Relaxed structures: Fm-3m Rb2SnCl6(111) on Fm-3m PbS(111)

2 cells of Rb2SnCl6(111) on 6 of PbS(111), with [10-1] along [1-21]; the film is strained by +2.7% and +2.7% in the plane and −1.3% along its normal. The learned potential PET-MAD placed the film on the substrate, for up to three pairs of terminations. DFT then relaxed up to 6 Å on each side of the interface, with the rest of the substrate held and the rest of the film rigid, and the same atoms of each slab alone.

The strained slab of Fm-3m Rb2SnCl6(111) alone (48 Cl, 16 Rb and 8 Sn atoms), relaxed in r2SCAN+rVV10:
72
Lattice="0 7.2804 0 -12.6099 0 0 0 0 33.6" pbc="T T F"
Cl -10.417 0.105 6.831
Cl -0.851 1.869 6.831
Cl -7.16 1.989 6.832
Cl -4.112 3.745 6.831
Cl -7.156 5.509 6.831
Cl -0.855 5.629 6.832
Rb -4.042 0.109 7.073
Rb -10.347 3.75 7.073
Sn -12.448 0.108 8.182
Sn -6.143 3.749 8.182
Rb -8.245 0.109 9.648
Cl -1.828 0.112 9.634
Cl -11.451 1.832 9.633
Cl -5.15 2.025 9.636
Rb -1.94 3.75 9.648
Cl -8.133 3.752 9.634
Cl -5.146 5.472 9.633
Cl -11.455 5.665 9.636
Rb -12.449 0.107 12.54
Cl -6.233 0.1 12.546
Cl -9.25 1.853 12.546
Cl -2.944 2.007 12.547
Cl -12.538 3.74 12.546
Rb -6.144 3.747 12.54
Cl -2.945 5.493 12.546
Cl -9.249 5.647 12.547
Sn -8.245 0.109 13.946
Sn -1.94 3.749 13.946
Cl -10.255 0.114 15.345
Cl -7.238 1.85 15.343
Cl -0.933 2.008 15.347
Cl -3.95 3.754 15.345
Cl -0.933 5.49 15.343
Cl -7.238 5.648 15.347
Rb -4.043 0.109 15.352
Rb -10.348 3.749 15.352
Rb -8.246 0.107 18.249
Rb -1.941 3.747 18.249
Cl -2.03 0.1 18.255
Cl -5.047 1.853 18.256
Cl -11.35 2.007 18.256
Cl -8.335 3.74 18.255
Cl -11.352 5.493 18.256
Cl -5.045 5.647 18.256
Sn -4.041 0.109 19.655
Sn -10.346 3.749 19.655
Rb -12.45 0.109 21.061
Cl -6.052 0.114 21.055
Cl -3.034 1.85 21.052
Cl -9.339 2.008 21.056
Rb -6.145 3.749 21.061
Cl -12.357 3.754 21.055
Cl -9.339 5.49 21.052
Cl -3.034 5.648 21.056
Rb -4.042 0.108 23.942
Rb -10.347 3.748 23.942
Cl -10.457 0.109 23.966
Cl -0.836 1.83 23.969
Cl -7.136 2.023 23.975
Cl -4.152 3.749 23.966
Cl -7.141 5.47 23.969
Cl -0.832 5.663 23.975
Sn -12.444 0.109 25.419
Sn -6.139 3.75 25.419
Rb -8.247 0.106 26.538
Rb -1.942 3.746 26.538
Cl -1.858 0.111 26.783
Cl -11.439 1.868 26.778
Cl -5.124 1.999 26.781
Cl -8.163 3.751 26.783
Cl -5.134 5.509 26.778
Cl -11.429 5.639 26.781
